Relaxed structures from a DFT study of interstitial O in amorphous Ga-Zn oxide (Ga:Zn = 5:1)

They can include metastable forms and reference structures, such as a clean host or a free molecule. Learned potentials proposed many of the starting structures, and made any amorphous part.

A periodic cell (Ga60O103Zn12, charge -2), relaxed in HSE06:
175
Lattice="12.7802 0 0 0 12.7802 0 0 0 12.7802" pbc="T T T"
O 9.928 12.546 0.078
O 0.719 2.704 0.204
Ga 9.299 10.768 0.283
Ga 0.55 8.041 0.418
O 0.283 9.885 0.364
O 7.414 4.366 0.469
Zn 8.341 7.352 0.544
Ga 4.975 8.312 0.538
O 3.039 1.425 0.574
O 10.904 4.459 0.561
O 5.767 12.666 0.57
Ga 1.199 11.381 0.678
Ga 11.787 2.832 0.838
O 2.573 4.873 0.911
O 9.508 9.073 0.945
Ga 3.974 12.686 0.875
O 8.46 1.742 1.128
Ga 6.013 5.524 1.157
O 4.566 6.737 1.436
O 2.052 7.822 1.408
Zn 2.301 3.07 1.53
O 12.04 7.282 1.527
O 8.234 11.694 1.78
O 11.245 1.412 1.907
Ga 9.619 0.368 1.973
Ga 7.417 3.179 1.979
O 5.185 9.387 2.036
O 7.204 6.699 2.13
Ga 6.688 0.007 2.16
Ga 11.385 5.507 2.212
O 9.731 6.487 2.247
Ga 10.505 8.177 2.16
O 1.095 12.374 2.199
Ga 2.98 6.086 2.251
O 12.349 3.875 2.458
O 5.895 4.299 2.506
O 10.859 11.658 2.492
O 3.881 12.195 2.62
O 6.379 1.73 2.747
Ga 12.243 0.068 2.86
O 8.736 4.024 3.011
Ga 1.623 8.457 3.1
Zn 6.211 8.052 3.235
Ga 4.227 10.465 3.169
O 2.124 2.368 3.375
Ga 8.338 5.822 3.432
Zn 2.429 0.378 3.549
O 3.489 4.797 3.509
O 2.499 9.97 3.538
Zn 7.932 10.662 3.549
O 9.145 0.968 3.715
O 1.97 6.769 3.677
O 6.429 11.851 3.722
O 10.465 8.931 3.845
Zn 9.79 2.75 3.922
Ga 0.3 2.927 3.86
Ga 5.248 5.041 4.14
O 11.609 6.04 4.071
O 7.745 8.879 4.063
Ga 10.803 10.761 4.131
O 0.227 8.93 4.154
O 12.511 1.242 4.256
O 4.967 7.106 4.401
Ga 5.733 1.882 4.471
O 12.329 11.545 4.696
O 6.987 5.273 4.796
Ga 2.927 3.524 4.886
Ga 11.928 7.688 4.919
O 4.853 10.102 4.892
O 4.582 0.541 5.024
O 4.859 3.365 5.005
O 0.989 4.143 5.038
O 9.265 11.229 4.981
O 11.057 3.44 5.132
O 9.048 6.649 5.108
Zn 1.24 10.482 5.072
Ga 8.623 0.309 5.372
Ga 9.017 8.514 5.373
O 1.849 12.476 5.368
O 7.262 1.895 5.535
Ga 2.024 6.352 5.45
Ga 5.573 11.763 5.487
Ga 12.161 4.988 5.578
Ga 4.489 8.372 5.649
Ga 0.014 0.223 5.86
O 0.288 6.605 6.065
O 2.671 8.005 6.097
O 3.182 5.12 6.154
O 2.718 2.222 6.294
Ga 7.983 5.726 6.278
O 10.823 8.36 6.286
O 7.242 12.133 6.321
Ga 3.235 0.408 6.443
O 9.911 1.009 6.516
Ga 11.021 2.686 6.843
O 12.716 1.844 6.854
O 8.142 9.18 6.938
Ga 7.117 2.943 7.008
O 1.037 10.093 7.065
O 4.48 11.922 7.098
O 8.497 4.2 7.166
O 5.053 8.52 7.301
O 11.701 4.463 7.357
O 11.879 12.185 7.363
Ga 7.965 10.933 7.477
O 5.701 4.031 7.635
Ga 1.825 8.546 7.637
Ga 3.886 4.553 7.718
O 7.264 6.701 7.683
Ga 1.484 2.199 7.781
Ga 11.318 8.08 8.035
O 2.127 0.444 8.06
Ga 6.656 8.531 8.077
Ga 10.409 0.267 8.222
Ga 12.559 10.768 8.239
O 7.637 2.094 8.54
O 2.557 3.579 8.527
O 0.319 7.782 8.49
O 10.399 2.266 8.585
O 6.556 10.497 8.619
Ga 6.274 5.524 8.693
O 9.216 11.617 8.662
Ga 5.063 11.566 8.813
O 4.495 5.854 8.934
O 10.497 6.688 8.888
O 11.162 9.692 8.927
Ga 11.663 5.265 8.996
Zn 8.882 3.559 9.173
O 2.663 8.179 9.236
O 0.443 2.564 9.63
Ga 2.084 12.235 9.592
O 5.267 0.406 9.689
O 3.484 11.014 9.703
O 0.55 5.423 9.82
O 5.921 7.992 9.833
O 8.435 8.77 9.843
O 0.681 11.065 9.826
Ga 6.737 1.446 9.931
O 11.26 0.377 9.951
O 7.487 5.126 9.98
Zn 8.882 6.874 10.025
Ga 9.576 10.285 10.016
Ga 11.465 2.318 10.136
Ga 1.589 3.933 10.072
Ga 1.294 7.132 10.09
Ga 4.151 7.417 10.057
O 10.784 4.235 10.258
Zn 4.052 1.952 10.71
O 2.494 0.8 10.764
O 5.803 2.745 10.865
O 2.832 6.347 10.985
Ga 6.9 9.175 11.014
O 7.899 0.646 11.096
Zn 12.561 9.812 11.102
O 5.669 10.615 11.234
O 8.648 3.288 11.299
O 2.891 3.511 11.259
O 0.294 7.943 11.392
Ga 3.874 10.375 11.393
O 10.832 10.668 11.397
Ga 6.801 4.165 11.502
O 8.224 10.588 11.57
Ga 11.353 12.525 11.659
O 3.917 8.608 11.819
Zn 6.817 12.02 11.828
O 10.942 1.973 11.947
Ga 9.83 4.683 11.891
O 9.207 6.381 11.854
Ga 3.475 5.049 12.104
O 5.303 5.232 12.149
Ga 1.53 1.294 12.222
Ga 9.031 1.635 12.16
O 0.321 12.616 12.318
O 6.691 8.19 12.585
O 2.98 11.334 12.756
